Relaxed structures from a DFT study of interstitial Cl in amorphous Ga-Zn oxide (Ga:Zn = 1:2)

They can include metastable forms and reference structures, such as a clean host or a free molecule. Learned potentials proposed many of the starting structures, and made any amorphous part.

A periodic cell (ClGa24O84Zn48, charge -1), relaxed in r2SCAN:
157
Lattice="12.5606 0 0 0 12.5606 0 0 0 12.5606" pbc="T T T"
Zn 10.92 9.068 0.023
O 4.491 5.881 0.324
Zn 7.956 7.277 0.278
Zn 1.379 4.147 0.35
Zn 3.886 10.059 0.359
Zn 5.243 0.201 0.473
O 2.024 10.741 0.476
O 12.066 3.822 0.618
Ga 6.022 4.865 0.744
Cl 8.887 2.673 0.822
O 9.505 8.152 1.032
Ga 8.098 11.631 0.996
O 0.236 0.353 1.075
O 3.583 0.995 1.137
Zn 1.005 9.288 1.304
Ga 11.34 11.776 1.367
O 6.801 0.271 1.513
Zn 2.896 6.427 1.511
Zn 12.547 2.147 1.633
O 3.789 8.167 1.584
O 11.666 9.962 1.592
Ga 3.624 2.756 1.745
O 6.925 6.206 1.683
O 7.286 10.143 1.73
Zn 2.19 12.27 1.713
O 5.496 3.5 1.853
O 9.622 12.084 1.896
Zn 5.684 7.755 1.986
O 1.714 3.087 2.154
Zn 11.16 4.517 2.212
O 4.231 10.808 2.167
Zn 10.317 7.259 2.441
Ga 5.883 10.52 2.865
Zn 9.385 2.596 3.031
O 11.363 2.655 3.039
Zn 8.215 9.114 3.035
O 2.17 5.811 3.142
O 1.2 8.796 3.129
Zn 3.116 9.306 3.101
O 11.646 6.191 3.189
Zn 6.901 0.783 3.345
O 9.366 4.6 3.274
Zn 7.858 5.817 3.39
Zn 11.982 9.738 3.497
O 3.78 3.23 3.648
O 6.038 8.782 3.614
O 11.776 11.746 3.609
Ga 5.573 3.636 3.744
Ga 2.151 4.084 3.705
O 2.255 12.309 3.658
O 8.85 7.488 3.766
Zn 0.787 7.015 3.913
Zn 9.789 11.954 3.916
O 8.796 1.123 4.175
O 6.026 11.751 4.223
O 8.725 10.419 4.416
O 6.172 2.108 4.53
O 6.358 5.135 4.453
Zn 3.934 11.8 4.565
Ga 0.721 12.16 4.616
Zn 12.147 2.66 4.744
Zn 10.312 5.483 4.768
O 3.558 9.852 4.885
O 11.303 9.009 5.065
O 1.357 3.59 5.25
Zn 5.088 8.746 5.398
Zn 9.425 8.513 5.466
O 0.339 1.104 5.608
Zn 7.301 10.973 5.641
O 11.28 4.084 5.673
O 4.413 6.965 5.697
O 0.956 6.851 5.82
Zn 8.051 1.467 5.87
O 0.981 10.825 5.942
Ga 5.861 5.962 6.067
Zn 5.115 1.714 6.206
Zn 0.422 5.045 6.162
O 9.964 6.713 6.202
O 4.271 12.509 6.342
Zn 2.405 9.692 6.431
Ga 11.945 10.033 6.418
Zn 1.893 1.948 6.54
Zn 2.718 6.869 6.641
O 11.009 11.611 6.724
O 5.869 10.028 6.752
O 7.129 7.072 6.866
O 3.59 2.579 6.989
O 8.755 9.52 7.041
O 8.15 12.318 6.95
O 8.666 4.362 7.101
O 6.827 2.071 7.171
Zn 11.826 0.734 7.304
O 5.512 4.599 7.286
Zn 10.567 3.896 7.463
Zn 11.43 7.094 7.511
Ga 9.424 11.147 7.549
Ga 8.655 6.191 7.553
Ga 4.938 11.409 7.629
O 3.003 8.514 7.701
O 2.488 5.233 7.834
Zn 7.129 8.917 7.868
O 11.935 8.947 7.897
O 10.576 2.039 8.006
Ga 7.108 3.79 7.964
Ga 3.877 4.034 8.045
O 12.126 5.249 7.966
O 1.016 1.081 8.177
Zn 7.45 0.898 8.718
O 9.868 6.862 8.765
O 6.134 12.037 8.948
Ga 1.058 5.314 9.05
O 3.613 11.431 9.044
O 7.417 5.456 9.098
Zn 1.796 12.122 9.167
O 10.138 10.961 9.265
Zn 3.042 7.947 9.486
Ga 11.568 9.758 9.511
O 7.294 2.865 9.58
Zn 6.266 6.841 9.637
Zn 0.799 2.211 9.738
O 6.661 8.702 9.681
Ga 10.108 2.053 9.807
O 4.077 3.67 9.822
O 1.313 6.985 9.8
O 0.561 10.709 9.923
O 8.902 0.708 10.079
O 4.428 6.63 10.249
O 9.795 3.812 10.314
O 0.916 4.014 10.343
Ga 4.873 12.047 10.289
Ga 10.116 6.913 10.544
Zn 5.661 2.837 10.614
Ga 8.098 4.527 10.634
O 10.653 8.708 10.731
O 1.72 0.718 10.836
O 11.674 1.843 10.765
Ga 9.555 11.737 10.844
O 4.909 1.118 11.186
Zn 3.593 4.935 11.223
Zn 11.494 4.028 11.323
O 11.552 6.035 11.311
O 3.316 8.826 11.317
Zn 6.722 9.76 11.297
Zn 1.59 9.874 11.285
O 8.647 6.214 11.413
Ga 0.61 6.865 11.504
Zn 12.539 0.248 11.584
Zn 3.072 1.662 11.717
O 6.57 4.256 11.699
O 8.182 11.006 11.814
O 5.214 11.07 11.824
Ga 4.542 7.525 11.907
O 11.023 11.614 11.976
O 0.4 8.523 12.221
O 1.898 5.946 12.437
O 3.194 3.41 12.53
O 6.175 8.216 12.486

A periodic cell (ClGa24O84Zn48, charge -1), relaxed in HSE06:
157
Lattice="12.5606 0 0 0 12.5606 0 0 0 12.5606" pbc="T T T"
Zn 10.934 9.02 0.028
O 4.497 5.887 0.306
Zn 7.96 7.265 0.275
Zn 3.881 10.056 0.348
Zn 1.377 4.153 0.391
Zn 5.249 0.206 0.461
O 2.023 10.742 0.473
O 12.063 3.819 0.623
Ga 6.017 4.868 0.74
Cl 8.866 2.645 0.841
O 9.529 8.101 1.007
Ga 8.097 11.615 1.001
O 0.218 0.351 1.086
O 3.588 0.997 1.136
Zn 0.993 9.303 1.298
Ga 11.327 11.764 1.339
O 6.792 0.239 1.525
Zn 2.908 6.434 1.493
Zn 12.532 2.145 1.649
O 3.792 8.169 1.579
O 11.66 9.963 1.587
Ga 3.622 2.753 1.743
O 6.915 6.208 1.679
O 7.291 10.13 1.738
Zn 2.196 12.27 1.717
O 5.489 3.511 1.851
O 9.622 12.07 1.889
Zn 5.686 7.773 1.967
O 1.712 3.071 2.16
Zn 11.159 4.518 2.216
O 4.228 10.806 2.156
Zn 10.289 7.257 2.467
Ga 5.878 10.54 2.849
Zn 9.387 2.606 3.042
O 11.361 2.666 3.054
O 2.163 5.788 3.104
O 1.205 8.797 3.117
Zn 8.162 9.125 3.106
Zn 3.12 9.312 3.094
O 11.641 6.191 3.186
O 9.359 4.612 3.274
Zn 6.902 0.783 3.351
Zn 7.843 5.816 3.386
Zn 12.011 9.755 3.501
O 3.779 3.236 3.632
O 6.031 8.8 3.604
O 11.779 11.744 3.627
Ga 5.569 3.635 3.737
Ga 2.153 4.078 3.698
O 2.249 12.301 3.665
O 8.832 7.49 3.777
Zn 0.797 7.005 3.883
Zn 9.792 11.958 3.905
O 8.792 1.126 4.178
O 6.019 11.751 4.217
O 8.716 10.441 4.436
O 6.16 2.114 4.521
O 6.351 5.127 4.456
Zn 3.933 11.796 4.575
Ga 0.719 12.162 4.625
Zn 12.159 2.669 4.751
Zn 10.321 5.485 4.768
O 3.556 9.849 4.882
O 11.298 9.026 5.06
O 1.365 3.594 5.244
Zn 5.086 8.752 5.394
Zn 9.437 8.511 5.481
O 0.344 1.106 5.61
O 11.29 4.092 5.674
O 4.433 6.966 5.695
Zn 7.292 10.992 5.65
O 0.992 6.841 5.783
Zn 8.069 1.46 5.883
O 0.971 10.819 5.941
Ga 5.865 5.954 6.069
Zn 5.121 1.724 6.208
Zn 0.431 5.055 6.155
O 9.958 6.71 6.207
O 4.282 12.514 6.344
Zn 2.392 9.678 6.416
Ga 11.936 10.038 6.419
Zn 1.899 1.95 6.551
Zn 2.735 6.859 6.635
O 5.863 10.039 6.756
O 11.012 11.61 6.753
O 7.125 7.061 6.88
O 3.596 2.587 6.997
O 8.759 9.522 7.048
O 8.158 12.317 6.962
O 8.668 4.362 7.108
O 6.837 2.077 7.166
Zn 11.834 0.739 7.308
O 5.516 4.598 7.29
Zn 10.572 3.903 7.456
Zn 11.409 7.098 7.529
Ga 8.652 6.186 7.555
Ga 9.426 11.142 7.558
Ga 4.937 11.421 7.633
O 2.995 8.508 7.692
O 2.498 5.231 7.836
Zn 7.125 8.923 7.86
O 11.923 8.952 7.894
O 10.591 2.052 8.015
Ga 7.112 3.789 7.966
O 12.137 5.267 7.955
Ga 3.884 4.036 8.052
O 1.022 1.081 8.179
Zn 7.446 0.904 8.722
O 9.857 6.847 8.771
O 6.128 12.047 8.948
Ga 1.063 5.32 9.037
O 3.615 11.448 9.042
O 7.414 5.445 9.101
Zn 1.788 12.121 9.185
O 10.126 10.946 9.275
Zn 3.048 7.935 9.475
Ga 11.566 9.758 9.51
O 7.287 2.86 9.576
Zn 6.274 6.844 9.628
Zn 0.798 2.211 9.738
O 6.669 8.703 9.675
Ga 10.107 2.059 9.808
O 4.08 3.68 9.828
O 1.32 6.978 9.802
O 0.567 10.687 9.917
O 8.917 0.706 10.067
O 4.437 6.633 10.24
O 9.785 3.805 10.33
O 0.917 4.02 10.317
Ga 4.872 12.053 10.285
Ga 10.117 6.908 10.546
Zn 5.662 2.847 10.619
Ga 8.097 4.528 10.633
O 10.671 8.695 10.725
O 1.714 0.731 10.843
O 11.671 1.862 10.763
Ga 9.551 11.739 10.843
O 4.909 1.118 11.183
Zn 3.569 4.937 11.226
Zn 11.502 4.026 11.321
O 11.555 6.031 11.302
O 3.319 8.818 11.314
Zn 6.721 9.764 11.288
Zn 1.582 9.855 11.291
O 8.643 6.213 11.4
Ga 0.614 6.85 11.497
Zn 12.531 0.287 11.604
Zn 3.08 1.663 11.721
O 6.587 4.245 11.712
O 8.181 11.015 11.815
O 5.209 11.073 11.812
Ga 4.551 7.524 11.889
O 11.02 11.638 11.964
O 0.406 8.498 12.229
O 1.9 5.934 12.427
O 3.186 3.409 12.541
O 6.175 8.215 12.474
